Relaxed surfaces of C8SH (P1)

Miller indices refer to the conventional cell with roughly a = 4.9 Å, b = 4.2 Å, c = 10.3 Å, alpha = 90.7°, beta = 84.5°, gamma = 90.0°. A slab's termination, or an adsorbate's site, needn't be the most stable one. Unless it was free, the lattice is the bulk crystal's, which may come from another functional.

A (001) slab (16 C, 2 H and 2 S atoms), relaxed in r2SCAN+rVV10 with the first 4 atoms held:
20
Lattice="4.249 0 0 0.0006 4.9166 0 0 0 20.5653" pbc="T T F"
H 2.719 4.771 9.255
H 0.69 2.025 9.595
S 3.832 1.98 10.369
S 3.478 4.869 10.369
C 2.703 1.018 6.759
C 4.12 1.017 6.758
C 0.578 2.247 6.758
C 1.996 2.247 6.76
C 2.703 3.475 6.759
C 4.121 3.476 6.758
C 0.578 4.705 6.759
C 1.996 4.705 6.759
C 0.266 0.876 13.785
C 3.097 0.875 13.786
C 0.973 2.105 13.784
C 2.391 2.105 13.783
C 0.266 3.334 13.784
C 3.097 3.334 13.784
C 0.973 4.563 13.783
C 2.391 4.563 13.787

A (001) slab (16 C, 2 H and 2 S atoms), relaxed in r2SCAN+rVV10 with the first 4 atoms held:
20
Lattice="4.249 0 0 0.0006 4.9166 0 0 0 20.5653" pbc="T T F"
H 2.719 4.771 9.255
H 0.69 2.025 9.595
S 3.832 1.98 10.369
S 3.478 4.869 10.369
C 2.714 0.997 6.767
C 4.13 0.997 6.766
C 0.589 2.226 6.765
C 2.005 2.226 6.768
C 2.714 3.454 6.767
C 4.13 3.455 6.766
C 0.589 4.684 6.767
C 2.005 4.684 6.767
C 0.052 0.962 13.795
C 2.885 0.961 13.794
C 0.76 2.191 13.795
C 2.176 2.191 13.792
C 0.052 3.42 13.793
C 2.885 3.42 13.792
C 0.761 4.649 13.792
C 2.177 4.649 13.794
